Relaxed structures: amorphous SiO2/HfO2 with an oxide layer of 75% Be and 25% Nb

Each slab has the added oxide between SiO2 below and HfO2 above. Learned potentials melted, quenched and relaxed it. DFT then relaxed only its middle, for up to 12 steps.

A slab (Be6Hf24Nb2O107Si24), relaxed in r2SCAN:
163
Lattice="10.5 0 0 0 10.5 0 0 0 28" pbc="T T F"
O 4.413 2.258 5.154
O 3.94 5.146 5.204
O 2.058 3.404 5.343
O 4.41 7.723 5.458
O 5.436 10.142 5.545
O 2.868 0.084 5.614
O 1.858 6.798 5.613
Si 3.628 3.621 5.688
O 9.622 7.086 5.662
O 7.02 7.79 5.819
Si 4.308 0.776 5.902
O 0.536 1.276 5.851
Si 3.434 6.524 5.94
O 0.703 9.109 6.032
Si 5.616 8.594 6.109
O 10.113 3.799 6.183
Si 0.883 2.815 6.272
O 7.891 5.193 6.292
Si 0.564 7.515 6.29
Si 8.194 6.815 6.413
Si 1.424 10.497 6.351
O 8.135 2.381 7.004
Si 8.693 3.921 6.957
O 3.928 3.719 7.276
O 4.317 1.161 7.494
O 3.536 6.479 7.55
O 5.439 8.671 7.726
O 1.507 2.741 7.788
O 0.491 7.145 7.886
O 1.609 0.13 7.973
O 6.822 0.281 8.022
O 8.406 7.182 7.994
Si 4.563 2.6 8.231
Si 7.302 1.797 8.288
O 6.127 2.892 8.329
O 8.848 4.271 8.517
Si 1.221 1.483 8.775
Si 9.74 7.282 8.932
Si 6.03 9.64 8.876
Si 3.513 6.961 9.118
O 10.252 1.751 9.257
O 3.031 8.532 9.342
O 3.978 2.773 9.686
O 5.01 6.566 9.68
O 9.729 8.719 9.736
O 4.77 10.33 9.709
O 7.808 1.782 9.819
O 2.202 0.852 10.024
Si 8.818 4.784 10.032
O 9.803 6.078 10.029
O 6.884 8.93 10.021
O 2.5 6.097 10.055
Si 3.22 10.001 10.105
O 7.379 5.368 10.403
Si 9.25 1.893 10.497
Si 5.912 5.899 10.859
O 9.332 3.494 10.992
Si 4.178 3.274 11.206
Si 9.637 9.377 11.243
O 9.512 0.536 11.356
O 5.28 4.476 11.357
O 2.751 3.938 11.548
Si 2.463 5.53 11.584
Si 6.787 8.703 11.646
O 3.081 9.671 11.724
O 6.208 7.178 11.872
O 0.51 8.903 11.95
O 4.577 1.966 12.07
O 8.373 8.76 12.058
O 0.994 5.815 12.258
O 5.935 9.831 12.423
O 3.571 6.223 12.544
Si 1.867 9.312 12.762
O 1.058 3.197 13.323
Be 1.179 6.871 13.401
Nb 4.888 0.699 13.507
O 1.507 0.081 13.65
O 8.26 4.094 13.725
Hf 10.27 4.537 13.726
O 2.167 8.02 13.693
O 6.507 1.409 14.201
O 5.935 5.804 14.336
O 9.615 1.549 14.37
Hf 4.29 6.737 14.369
O 3.518 1.814 14.516
Be 7.006 4.749 14.464
O 4.221 9.756 14.496
Hf 1.209 1.729 14.567
O 0.545 6.198 14.606
Nb 8.028 2.268 14.951
O 3.097 5.441 15.404
O 10.271 3.849 15.619
O 6.978 3.824 15.742
Be 1.661 6.012 15.664
Be 3.536 1.944 16.095
O 4.363 7.734 16.23
O 1.859 1.421 16.484
Hf 3.606 9.556 16.545
O 8.06 1.467 16.611
Be 3.903 4.678 16.568
O 4.558 0.875 16.788
O 1.141 6.267 17.049
O 3.818 3.212 17.054
O 8.445 6.076 17.086
O 5.059 5.461 17.213
Hf 10.235 4.812 17.437
O 1.946 9.027 17.394
Hf 6.931 4.752 17.56
O 8.713 3.687 18.15
O 1.047 3.592 18.243
O 6.836 8.525 18.199
O 4.518 9.232 18.314
Hf 1.256 1.733 18.445
Hf 4.87 7.182 18.376
Hf 4.738 1.99 18.459
O 9.98 8.615 18.522
Be 5.974 9.71 18.469
Hf 8.139 1.869 18.581
O 6.368 3.133 18.613
Hf 8.451 7.464 18.609
Hf 1.218 7.593 18.551
O 6.414 0.627 18.98
O 9.958 1.04 18.989
O 3.078 6.59 19.024
O 3.027 1.093 19.107
O 6.598 6.121 19.099
O 10.105 6.085 19.124
O 1.284 2.115 20.715
O 4.785 2.112 20.712
O 8.286 2.112 20.713
O 1.284 7.365 20.722
O 4.784 7.363 20.717
O 8.289 7.362 20.72
O 1.287 4.839 20.915
O 4.785 4.838 20.913
O 8.288 4.837 20.912
O 1.287 10.087 20.912
O 4.787 10.086 20.909
O 8.291 10.085 20.912
Hf 3.037 0.702 21.198
Hf 6.539 0.7 21.197
Hf 10.038 0.702 21.199
Hf 3.036 5.953 21.205
Hf 6.538 5.951 21.203
Hf 10.037 5.953 21.206
Hf 1.286 3.365 22.301
Hf 4.786 3.363 22.298
Hf 8.287 3.363 22.299
Hf 1.287 8.618 22.305
Hf 4.787 8.616 22.301
Hf 8.289 8.615 22.303
O 3.039 2.071 22.668
O 6.537 2.071 22.666
O 10.034 2.07 22.671
O 3.035 4.511 22.728
O 6.537 4.511 22.726
O 10.037 4.51 22.728
O 3.042 7.322 22.677
O 6.534 7.323 22.672
O 10.035 7.32 22.681
O 3.036 9.764 22.725
O 6.539 9.764 22.724
O 10.039 9.762 22.728

A slab (Be6Hf24Nb2O107Si24), relaxed in r2SCAN:
163
Lattice="10.5 0 0 0 10.5 0 0 0 28" pbc="T T F"
O 0.461 9.756 5.093
O 0.655 1.933 5.199
O 9.621 7.134 5.288
O 3.019 0.403 5.526
O 9.746 4.379 5.592
Si 1.363 0.512 5.702
Si 9.87 8.713 5.787
O 8.379 9.39 5.777
Si 10.28 2.947 6.183
Si 9.252 5.818 6.236
O 5.738 10.232 6.206
O 7.651 5.815 6.642
O 3.642 8.702 6.644
Si 4.124 10.233 6.583
O 8.962 2.128 6.721
O 4.944 6.432 6.72
Si 7.14 9.61 6.834
O 2.16 6.698 7.183
O 0.056 8.493 7.24
O 1.25 0.537 7.319
Si 6.43 6.566 7.434
Si 3.674 7.267 7.355
O 0.745 3.134 7.499
O 6.796 8.162 7.497
O 10.139 5.967 7.592
Si 0.728 7.141 7.835
O 7.773 0.113 7.947
O 4.055 0.388 8.077
Si 8.644 1.46 8.173
Si 0.999 1.764 8.355
O 3.961 7.389 8.95
O 10.075 1.286 8.972
O 6.143 5.999 8.956
O 7.879 2.615 9.083
Si 3.125 0.246 9.37
O 0.997 7.247 9.423
O 2.175 1.675 9.515
O 2.11 9.549 9.456
Si 4.928 6.435 9.931
Si 1.2 8.536 10.369
Si 8.3 3.427 10.513
O 9.819 3.92 10.479
O 4.057 5.17 10.46
O 4.077 0.285 10.637
O 10.266 9.217 10.563
O 7.44 4.813 10.824
O 1.805 4.006 10.91
O 8.308 7.49 10.92
O 7.781 10.176 10.906
Be 2.085 2.432 11.06
O 5.772 6.935 11.215
Si 8.805 9.014 11.258
Be 0.383 3.541 11.388
Be 7.434 1.014 11.515
O 3.679 2.681 11.526
Si 7.308 6.313 11.482
Si 3.231 4.389 11.586
O 8.145 2.318 11.653
O 2.033 8.21 11.722
Si 4.417 1.25 11.854
O 0.917 2.16 12.136
O 5.979 1.224 12.181
O 9.184 9.169 12.837
O 3.183 4.873 13.064
O 7.554 6.179 13.061
O 3.915 0.641 13.257
Si 1.901 8.593 13.322
O 1.278 10.088 13.315
Nb 0.637 1.318 13.928
O 0.809 7.524 13.885
O 3.328 8.28 14.077
O 7.277 10.428 14.085
Nb 5.603 0.739 14.214
Si 8.666 9.57 14.287
Be 3.014 4.976 14.598
O 10.087 2.753 14.693
O 5.689 2.428 14.759
O 5.716 7.452 14.809
O 2.035 1.69 14.927
Hf 7.524 6.536 14.988
O 9.62 0.13 15.111
Be 5.549 3.945 15.103
O 1.551 5.339 15.212
Si 0.526 6.632 15.178
O 8.488 8.294 15.203
O 9.601 5.811 15.284
Si 4.446 8.302 15.275
O 4.294 4.763 15.414
O 4.945 9.923 15.531
O 6.706 4.759 15.693
O 2.059 9.735 15.881
Hf 10.383 4.039 16.157
O 0.581 7.606 16.484
O 4.061 7.575 16.74
Be 1.559 8.742 16.828
Hf 2.323 0.83 16.936
O 4.117 1.894 17.122
O 1.358 3.057 17.058
Hf 5.339 5.625 17.118
O 7.057 6.766 17.104
O 7.29 1.5 17.158
Hf 8.924 0.119 17.26
O 7.172 9.527 17.262
O 0.307 0.803 17.457
Hf 5.562 0.201 17.699
O 9.219 3.479 17.775
O 3.475 4.836 17.821
O 0.571 5.451 17.779
O 3.7 10.058 17.894
O 5.819 3.984 18.327
O 9.295 8.947 18.335
Si 2.01 5.115 18.433
O 1.714 8.771 18.374
Hf 7.432 2.783 18.641
Hf 0.155 7.43 18.615
Hf 7.306 7.966 18.647
Hf 0.388 2.399 18.761
Hf 3.898 2.965 18.768
Hf 3.789 8.247 18.766
O 5.37 6.69 19.048
O 2.211 1.428 19.107
O 5.613 9.202 19.109
O 8.993 1.336 19.181
O 5.612 1.565 19.235
O 2.182 6.544 19.235
O 8.913 6.613 19.261
O 1.937 3.865 19.434
O 3.796 2.559 20.848
O 7.297 2.56 20.849
O 0.301 7.811 20.845
O 3.799 7.809 20.846
O 7.301 7.811 20.846
O 0.299 2.558 20.851
O 0.298 0.031 21.045
O 3.798 0.032 21.041
O 7.3 0.034 21.043
O 0.295 5.282 21.045
O 3.799 5.283 21.044
O 7.296 5.282 21.043
Hf 2.047 1.146 21.333
Hf 5.549 1.147 21.33
Hf 9.05 1.148 21.334
Hf 2.047 6.396 21.329
Hf 5.548 6.398 21.33
Hf 9.046 6.396 21.331
Hf 0.297 3.81 22.435
Hf 3.797 3.81 22.433
Hf 7.295 3.81 22.433
Hf 0.298 9.058 22.432
Hf 3.798 9.06 22.431
Hf 7.299 9.061 22.431
O 2.048 2.514 22.806
O 5.547 2.514 22.803
O 9.049 2.515 22.806
O 2.047 7.765 22.8
O 5.55 7.766 22.801
O 9.048 7.765 22.802
O 2.047 4.956 22.856
O 5.547 4.956 22.858
O 9.044 4.956 22.859
O 2.049 10.206 22.858
O 5.547 10.206 22.855
O 9.047 10.207 22.86

A slab (Be6Hf24Nb2O107Si24), relaxed in r2SCAN:
163
Lattice="10.5 0 0 0 10.5 0 0 0 28" pbc="T T F"
O 3.448 8.718 5.149
O 0.634 7.739 5.304
O 6.03 9.548 5.279
O 8.596 8.468 5.637
O 4.009 0.845 5.745
O 7.993 0.663 5.91
Si 2.166 7.961 5.875
Si 4.506 9.771 5.86
O 9.42 3.087 6.029
O 9.349 5.873 6.12
O 2.666 6.396 6.101
Si 7.485 9.611 6.052
O 3.148 3.468 6.213
Si 9.773 7.464 6.193
O 10.472 0.589 6.295
Si 9.185 1.55 6.588
Si 3.411 1.947 6.808
Si 9.834 4.478 6.834
Si 2.521 4.906 6.809
O 0.948 4.583 6.983
O 1.863 9.152 6.989
Si 1.078 0.036 7.351
O 2.069 1.305 7.466
O 4.611 9.432 7.458
O 7.209 9.273 7.614
O 10.144 7.732 7.77
O 4.399 2.02 8.105
O 8.902 1.745 8.189
O 3.348 5.159 8.166
O 9.188 4.302 8.323
Si 5.838 8.989 8.412
O 0.243 10.16 8.69
O 5.655 7.423 8.801
Si 10.044 8.751 9.092
Si 8.879 2.988 9.165
O 7.337 3.108 9.548
Si 3.969 1.95 9.707
Si 3.469 4.789 9.72
O 6.056 9.827 9.777
O 3.04 3.275 9.942
O 8.663 9.197 9.899
O 5.042 5.071 9.973
O 0.517 7.996 10.134
O 3.088 0.733 10.226
Si 5.64 6.557 10.195
O 9.912 2.668 10.375
O 5.251 2.136 10.706
Si 7.405 9.892 10.706
O 2.666 5.691 10.805
O 7.101 6.184 10.825
Si 6.811 2.414 10.892
O 7.569 0.972 11.131
Be 1.929 0.749 11.166
O 4.65 7.271 11.309
Si 0.84 8.614 11.598
O 1.037 10.172 11.635
Si 0.002 2.941 11.84
Si 3.247 6.704 11.934
O 1.516 2.173 12.037
O 7.299 3.594 11.953
O 7.052 9.016 12.027
O 0.269 4.479 12.088
Si 7.196 5.234 12.149
O 2.143 7.842 12.217
O 10.033 8.213 12.483
O 9.519 2.381 13.018
O 3.825 3.383 13.142
O 5.868 5.329 13.055
O 8.268 6.001 13.168
Si 2.49 2.57 13.379
Be 0.794 4.734 13.442
O 3.382 6.004 13.444
Be 4.498 4.725 13.606
Si 6.688 8.993 13.607
O 5.563 10.125 13.948
O 0.605 6.036 14.144
Nb 9.656 7.339 14.094
O 2.726 1.186 14.151
O 1.422 3.51 14.283
O 6.133 7.624 14.302
O 8.157 9.154 14.347
Si 8.689 2.583 14.385
O 7.365 1.625 14.478
O 7.949 3.988 14.798
O 3.071 8.748 14.756
Hf 6.888 5.886 14.941
Hf 3.971 10.417 15.019
Hf 2.3 7.018 15.062
O 0.407 8.266 15.147
O 5.265 4.4 15.159
Nb 6.079 2.726 15.451
Be 0.752 2.864 15.531
O 9.813 2.212 15.559
O 8.662 6.887 15.692
Be 7.98 9.376 15.845
O 4.833 1.525 16.186
O 3.67 6.687 16.479
O 6.712 9.278 16.725
O 1.373 2.449 16.842
O 9.143 9.837 16.793
O 6.404 6.359 16.906
O 1.186 6.52 16.854
O 6.924 2.883 16.998
O 1.198 9.835 17.075
O 4.15 9.821 17.07
Hf 10.443 8.096 17.242
Hf 10.443 0.948 17.292
Hf 5.079 7.939 17.292
Be 4.835 0.786 17.8
O 3.552 4.471 18.202
O 8.9 4.737 18.217
O 8.801 1.237 18.448
Hf 2.451 6.124 18.421
Hf 2.412 2.938 18.548
Hf 7.614 6.232 18.528
O 8.814 7.916 18.452
Hf 7.629 9.832 18.46
O 3.523 1.164 18.586
Hf 2.564 9.779 18.575
Hf 7.907 3.145 18.67
O 3.586 7.941 18.716
O 6.133 0.708 18.773
O 0.984 1.019 19.014
O 1.155 4.537 19.032
O 1.035 8.106 18.965
O 6.278 8.055 18.981
O 6.473 4.54 19.086
O 2.21 2.79 20.632
O 7.46 2.78 20.633
O 2.212 6.278 20.627
O 7.462 6.282 20.63
O 2.212 9.781 20.631
O 7.463 9.776 20.632
O 4.935 2.779 20.825
O 10.183 2.784 20.823
O 4.937 6.279 20.823
O 10.186 6.282 20.82
O 4.936 9.778 20.823
O 10.188 9.784 20.825
Hf 0.8 1.035 21.115
Hf 6.051 1.029 21.116
Hf 0.803 4.533 21.113
Hf 6.052 4.53 21.115
Hf 0.803 8.03 21.11
Hf 6.055 8.028 21.116
Hf 3.466 2.781 22.214
Hf 8.717 2.781 22.216
Hf 3.467 6.278 22.211
Hf 8.72 6.279 22.213
Hf 3.468 9.778 22.213
Hf 8.718 9.779 22.214
O 2.174 1.036 22.585
O 4.614 1.027 22.638
O 7.423 1.03 22.586
O 9.864 1.032 22.641
O 2.175 4.536 22.588
O 4.617 4.529 22.639
O 7.426 4.533 22.586
O 9.867 4.531 22.638
O 2.176 8.03 22.582
O 4.616 8.028 22.639
O 7.427 8.031 22.589
O 9.868 8.029 22.635

A slab (Be6Hf24Nb2O107Si24), relaxed in r2SCAN:
163
Lattice="10.5 0 0 0 10.5 0 0 0 28" pbc="T T F"
O 6.463 9.793 5.221
O 0.962 0.732 5.274
O 8.982 10.395 5.282
O 3.79 0.089 5.502
O 9.45 2.54 5.523
O 8.366 7.775 5.459
O 7.145 3.904 5.602
O 9.337 5.275 5.832
Si 7.912 9.303 5.8
Si 9.97 1.032 5.882
O 4.889 5.607 5.905
O 4.597 8.189 5.949
Si 2.286 0.317 6.138
O 4.737 3.018 6.145
Si 5.062 9.721 6.059
Si 8.681 3.822 6.17
Si 5.747 4.28 6.336
Si 9.066 6.73 6.514
Si 4.341 6.861 6.81
O 0.046 7.358 6.844
O 1.889 9.407 6.85
O 2.49 1.681 7.012
O 2.732 6.909 7.155
Si 3.699 2.698 7.335
Si 1.471 7.931 7.407
O 7.829 9.237 7.434
O 9.979 0.842 7.498
O 5.452 10.163 7.598
O 8.748 3.639 7.79
O 8.011 6.479 7.773
O 3.157 4.156 7.875
O 6.177 4.528 7.887
O 5.326 6.929 8.12
O 0.675 4.201 8.514
Si 6.609 5.971 8.494
Si 6.807 9.943 8.488
O 4.516 2.015 8.553
O 7.672 0.822 8.8
Si 9.284 0.761 8.944
O 1.112 8.037 8.94
Si 9.743 3.628 9.121
Si 2.175 4.296 9.175
O 9.815 2.096 9.687
O 9.713 9.865 9.706
O 2.152 5.738 9.928
O 6.471 9.465 9.958
Si 4.337 2.47 10.099
O 6.757 5.862 10.079
Si 0.422 8.882 10.113
O 2.754 3.093 10.197
O 5.19 3.76 10.547
O 9.38 4.427 10.527
O 1.696 9.75 10.571
O 4.857 1.167 10.915
O 4.268 9.133 10.908
O 0.122 7.546 11.102
Si 5.503 10.15 11.113
Si 6.05 4.939 11.226
Si 1.472 6.481 11.221
Si 2.824 9.098 11.533
O 2.548 7.519 11.833
O 7.247 4.244 12.056
Si 8.842 4.516 12.107
O 1.185 5.212 12.181
O 5.174 5.907 12.164
O 6.267 10.031 12.484
O 0.012 10.276 12.627
O 9.136 5.973 12.794
O 2.711 10.042 12.817
Be 9.505 7.541 12.947
O 1.612 1.927 13.176
Si 1.351 0.318 13.313
O 9.391 3.473 13.27
Nb 1.936 3.83 13.314
Be 6.731 8.861 13.317
Be 9.171 10.062 13.321
O 8.375 8.666 13.37
O 3.633 4.308 13.579
Nb 4.692 6.225 14.008
O 0.193 7.566 13.998
O 5.631 7.926 14.054
O 8.818 0.474 14.471
O 3.061 6.878 14.655
O 1.069 4.338 14.786
Hf 9.97 5.754 14.869
O 1.469 10.372 14.882
Hf 9.081 2.341 14.998
O 5.854 5.36 15.129
O 8.242 6.706 15.371
Hf 1.706 8.277 15.37
Be 2.909 0.245 15.51
Be 5.084 8.768 15.521
O 3.678 9.448 15.496
O 6.486 9.753 15.561
O 7.106 2.124 15.764
Hf 8.469 8.771 15.852
O 9.23 4.2 16.104
O 0.006 1.819 16.307
O 0.534 6.588 16.315
Si 6.817 0.598 16.424
O 3.023 1.511 16.363
O 10.316 9.036 16.483
O 5.093 7.567 16.71
O 4.048 4.26 16.76
Hf 6.72 6.325 16.819
Be 1.564 2.038 16.939
O 8.216 0.17 17.126
Hf 5.586 3.179 17.074
O 5.561 1.03 17.335
O 2.154 8.425 17.359
O 7.793 7.883 17.452
O 6.885 4.492 17.641
O 1.417 3.553 17.693
Hf 10.084 0.503 18.017
Hf 9.992 4.04 17.963
Hf 0.418 7.524 18.145
O 1.57 0.889 18.158
Hf 3.588 0.75 18.322
Hf 3.763 7.624 18.339
Hf 3.067 4.5 18.469
O 2.118 6.269 18.542
O 9.691 2.32 18.85
O 4.338 2.628 18.794
O 9.963 5.84 18.789
O 4.358 9.48 18.846
O 4.653 5.886 18.862
O 10.234 9.277 18.949
O 3.319 0.671 20.534
O 8.572 0.677 20.52
O 3.32 4.161 20.541
O 8.573 4.173 20.52
O 3.322 7.659 20.533
O 8.575 7.671 20.517
O 0.597 0.673 20.729
O 5.843 0.673 20.717
O 0.598 4.171 20.732
O 5.845 4.171 20.723
O 0.601 7.674 20.724
O 5.846 7.669 20.713
Hf 4.725 2.421 21.019
Hf 9.982 2.423 21.011
Hf 4.728 5.919 21.018
Hf 9.983 5.923 21.008
Hf 4.73 9.419 21.011
Hf 9.985 9.423 21.008
Hf 2.065 0.669 22.12
Hf 7.314 0.674 22.102
Hf 2.063 4.168 22.125
Hf 7.317 4.174 22.105
Hf 2.065 7.668 22.118
Hf 7.316 7.673 22.099
O 0.913 2.421 22.549
O 3.356 2.414 22.498
O 6.165 2.423 22.539
O 8.604 2.427 22.477
O 0.912 5.923 22.545
O 3.355 5.918 22.493
O 6.165 5.926 22.539
O 8.605 5.927 22.471
O 0.914 9.421 22.546
O 3.357 9.415 22.481
O 6.165 9.423 22.532
O 8.604 9.424 22.469

A slab (Be6Hf24Nb2O107Si24), relaxed in r2SCAN:
163
Lattice="10.5 0 0 0 10.5 0 0 0 28" pbc="T T F"
O 3.967 4.629 5.135
O 3.258 1.998 5.37
O 1.226 3.705 5.426
O 4.621 7.228 5.468
Si 2.859 3.557 5.73
O 6.643 5.344 5.798
Si 5.016 5.669 5.882
O 6.356 9.007 6.133
O 9.648 1.973 6.199
O 9.304 4.615 6.178
O 8.404 7.239 6.236
O 3.869 9.921 6.187
Si 10.417 3.417 6.409
Si 4.815 8.59 6.402
O 8.76 9.915 6.36
Si 3.644 0.997 6.617
Si 8.084 5.656 6.563
Si 7.81 8.662 6.765
Si 8.967 0.831 7.147
O 5.014 1.647 7.206
O 2.965 3.715 7.342
O 4.716 5.544 7.46
O 7.546 1.38 7.706
O 2.458 1.23 7.759
O 0.539 3.223 7.928
O 4.599 8.04 7.931
O 2.336 6.853 8.116
O 8.011 5.58 8.191
Si 2.073 2.758 8.294
O 9.85 0.458 8.442
Si 6.07 1.26 8.353
Si 3.93 6.607 8.358
O 7.625 8.585 8.398
O 5.637 10.237 8.721
O 10.43 6.488 8.915
O 0.984 8.976 9.007
Si 1.238 7.328 9.169
Si 9.104 5.713 9.416
Si 6.74 9.298 9.515
Be 0.434 3.647 9.628
O 6.061 2.171 9.688
O 1.852 3.087 9.839
O 4.269 6.566 9.933
Si 9.137 0.643 9.95
O 9.716 4.369 10.016
O 7.854 10.214 10.252
O 8.589 2.09 10.412
Si 1.022 9.694 10.503
O 1.793 6.725 10.586
O 8.538 6.657 10.612
O 6.138 8.288 10.57
O 2.461 10.386 10.631
O 10.405 0.301 10.86
Si 7.102 2.562 10.893
Si 4.856 7.49 11.144
O 6.966 4.1 11.264
O 0.765 8.62 11.71
O 3.988 8.706 11.826
Si 3.262 10.156 12.021
O 4.271 0.896 12.129
Si 8.989 6.763 12.145
Si 1.387 7.156 12.091
O 5.293 6.398 12.233
O 6.698 1.722 12.302
O 0.037 6.254 12.519
O 8.71 8.235 12.694
O 4.871 3.481 12.938
Si 5.165 1.907 12.977
Hf 6.258 4.922 12.965
O 8.311 5.57 13.01
O 2.5 7.006 13.179
O 2.217 10.226 13.26
O 8.331 3.243 13.868
Nb 9.748 4.474 14.047
O 0.528 3.022 14.079
O 6.861 7.361 14.15
Si 7.963 8.569 14.115
O 7.194 9.96 14.134
O 9.542 0.757 14.27
Hf 0.989 0.896 14.332
Be 3.141 7.669 14.384
Hf 7.696 1.355 14.496
O 5.376 1.479 14.531
O 2.699 1.98 14.712
O 5.748 5.197 15.142
O 1.117 5.299 15.098
O 4.436 7.491 15.155
Si 5.883 6.86 15.332
O 9.04 8.437 15.316
O 2.095 8.245 15.435
Be 4.039 1.463 15.456
O 9.121 5.022 15.632
Hf 2.012 3.596 15.73
O 0.982 0.315 16.293
O 7.583 1.853 16.437
O 3.74 0.137 16.471
O 3.983 2.649 16.606
Hf 1.711 6.548 16.639
O 3.114 5.048 16.716
O 6.717 7.19 16.672
O 0.421 3.001 16.842
Nb 2.365 9.42 17.005
Hf 5.171 4.276 17.118
Hf 9.268 9.005 17.191
O 7.181 4.568 17.437
Hf 9.254 4.254 17.517
O 0.678 8.373 17.456
O 7.34 9.709 17.476
O 0.316 5.738 17.787
O 3.067 7.752 17.919
Be 6.001 9.4 18.136
O 9.43 0.223 18.244
Hf 7.49 1.112 18.253
Hf 0.534 1.489 18.255
Hf 3.884 1.467 18.344
O 5.078 5.739 18.438
Hf 7.075 6.378 18.444
O 2.135 0.071 18.586
O 5.522 0.301 18.578
O 9.094 2.637 18.747
O 5.395 2.9 18.715
O 8.926 7.76 18.721
O 2.147 2.654 18.802
Be 4.254 7.073 18.768
O 5.553 8.106 18.849
Be 10.019 6.452 18.976
O 8.851 5.392 19.082
O 0.261 1.625 20.435
O 3.766 1.626 20.44
O 7.263 1.628 20.438
O 0.264 6.875 20.436
O 3.765 6.876 20.438
O 7.259 6.876 20.44
O 0.265 4.151 20.631
O 3.767 4.153 20.631
O 7.26 4.154 20.632
O 0.264 9.403 20.631
O 3.766 9.402 20.631
O 7.262 9.404 20.63
Hf 2.016 3.037 20.918
Hf 5.513 3.036 20.922
Hf 9.013 3.037 20.92
Hf 2.014 8.288 20.917
Hf 5.514 8.286 20.921
Hf 9.013 8.288 20.92
Hf 0.265 0.375 22.02
Hf 3.766 0.372 22.023
Hf 7.264 0.373 22.022
Hf 0.265 5.623 22.019
Hf 3.766 5.622 22.022
Hf 7.263 5.622 22.024
O 2.01 1.668 22.392
O 5.518 1.667 22.398
O 9.016 1.667 22.395
O 2.017 4.475 22.446
O 9.013 4.473 22.446
O 2.011 6.917 22.389
O 5.514 6.915 22.396
O 9.016 6.914 22.39
O 2.017 9.727 22.444
O 5.515 9.724 22.449
O 9.013 9.725 22.446
O 5.512 4.472 22.453

A slab (Be6Hf24Nb2O107Si24), relaxed in r2SCAN:
163
Lattice="10.5 0 0 0 10.5 0 0 0 28" pbc="T T F"
O 2.502 4.258 5.002
O 5.231 5.897 5.224
O 10.445 3.09 5.421
Si 3.899 4.96 5.652
O 7.493 2.953 5.846
O 7.966 6.501 5.881
Si 1.437 3.488 6.015
O 4.702 3.563 5.98
Si 9.06 3.06 6.361
Si 6.396 6.218 6.368
O 0.376 6.528 6.394
O 3.147 6.063 6.625
O 2.119 2.193 6.679
Si 6.14 3.351 6.729
Si 9.309 6.097 6.764
O 9.16 4.525 7.006
O 5.918 7.503 7.224
O 6.425 4.864 7.306
Si 1.668 5.991 7.315
O 9.197 1.808 7.394
O 1.319 4.409 7.375
O 5.834 2.175 7.798
O 3.481 0.656 8.044
O 5.696 10.062 7.963
Si 2.323 1.757 8.232
O 9.209 6.753 8.212
Si 6.169 8.598 8.384
Si 5.029 0.92 8.463
O 7.749 8.847 8.575
O 0.892 1.212 8.753
O 1.892 6.64 8.794
Si 9.854 1.72 8.877
Si 8.758 7.809 9.301
O 2.935 2.763 9.38
O 9.887 3.208 9.603
O 5.407 8.182 9.685
O 10.287 8.241 9.716
Si 0.828 7.01 10.023
O 9.165 0.835 10.071
O 4.95 1.183 10.07
O 0.06 5.612 10.356
O 7.947 7.063 10.44
Si 3.836 2.229 10.647
Si 9.96 4.219 10.847
O 5.239 5.89 10.87
Si 5.208 7.492 11.076
O 4.706 3.419 11.279
O 8.464 4.577 11.467
O 1.432 7.428 11.458
Be 8.345 6.215 11.613
O 3.845 8.199 11.566
O 2.872 1.651 11.798
Hf 9.233 0.494 12.036
Si 5.072 4.77 12.009
O 0.221 3.701 12.184
O 10.242 9.36 12.208
Be 7.659 3.608 12.409
O 6.123 7.807 12.351
O 7.744 9.802 12.488
Si 0.903 8.39 12.669
O 8.032 2.164 12.928
O 6.421 4.492 12.932
O 8.56 7.052 12.87
Si 7.542 8.282 12.947
O 2.125 9.491 12.934
O 3.919 5.321 12.992
Si 3.678 8.945 12.974
O 0.421 1.343 13.177
O 4.306 10.386 13.29
Nb 2.716 1.068 13.649
Si 0.275 2.921 13.617
O 0.785 7.564 14.014
O 3.86 7.812 14.132
O 4.054 2.234 14.336
Si 3.894 6.217 14.33
O 1.658 3.175 14.402
Be 6.412 4.71 14.555
O 7.088 8.34 14.567
O 9.546 3.253 14.684
Be 1.184 6.443 14.868
Hf 7.976 1.876 15.031
O 5.351 5.871 15.04
O 9.105 0.297 15.11
O 2.605 5.725 15.147
O 6.274 3.289 15.19
O 2.52 0.18 15.3
O 7.764 5.53 15.312
Si 5.11 2.188 15.55
Be 1.704 4.347 15.492
O 0.329 5.338 15.501
O 6.042 0.847 15.644
Nb 6.731 7.141 15.88
Hf 9.233 4.794 16.445
O 5.322 7.967 16.779
O 0.715 1.045 16.904
O 8.361 3.006 16.86
O 4.431 2.537 16.98
O 1.845 3.939 17.042
O 2.792 7.942 16.987
O 7.882 8.404 17.038
Hf 9.649 10.317 16.968
O 0.524 8.878 17.13
Hf 2.314 10.01 17.133
O 7.823 0.584 17.312
Hf 6.206 9.932 17.477
O 4.274 10.309 17.652
O 6.913 5.877 17.794
O 4.369 5.289 17.923
O 9.667 6.234 17.947
Si 2.836 4.65 18.108
Be 5.859 4.766 18.199
Hf 4.013 7.456 18.396
Hf 0.76 2.157 18.615
Hf 0.805 7.508 18.591
Hf 7.934 2.116 18.694
O 2.387 0.907 18.784
O 9.674 0.915 18.844
Hf 4.286 1.662 18.762
O 2.236 6.023 18.752
Hf 8.012 7.307 18.759
O 6.139 0.872 18.978
O 9.652 3.447 19.121
O 6.2 3.531 19.066
O 6.155 8.495 19.095
O 2.81 3.425 19.193
O 9.592 8.529 19.214
O 2.509 8.669 19.224
O 0.86 2.218 20.805
O 4.357 2.218 20.805
O 7.859 2.22 20.804
O 0.861 7.468 20.807
O 4.358 7.468 20.808
O 7.862 7.469 20.807
O 0.866 4.745 21.002
O 4.364 4.744 21.001
O 7.865 4.747 20.999
O 0.864 9.994 21.001
O 4.363 9.994 21.001
O 7.864 9.995 20.998
Hf 2.614 3.63 21.291
Hf 6.114 3.631 21.289
Hf 9.614 3.632 21.289
Hf 2.613 8.88 21.293
Hf 6.113 8.882 21.29
Hf 9.613 8.881 21.291
Hf 0.864 0.967 22.389
Hf 4.364 0.967 22.39
Hf 7.865 0.968 22.388
Hf 0.866 6.216 22.392
Hf 4.366 6.215 22.392
Hf 7.865 6.216 22.391
O 2.61 2.26 22.764
O 6.111 2.261 22.76
O 9.611 2.261 22.761
O 2.617 5.068 22.816
O 6.117 5.069 22.815
O 9.615 5.07 22.815
O 2.611 7.51 22.767
O 6.111 7.511 22.763
O 9.614 7.511 22.764
O 2.615 10.319 22.815
O 6.115 10.32 22.814
O 9.614 10.319 22.815
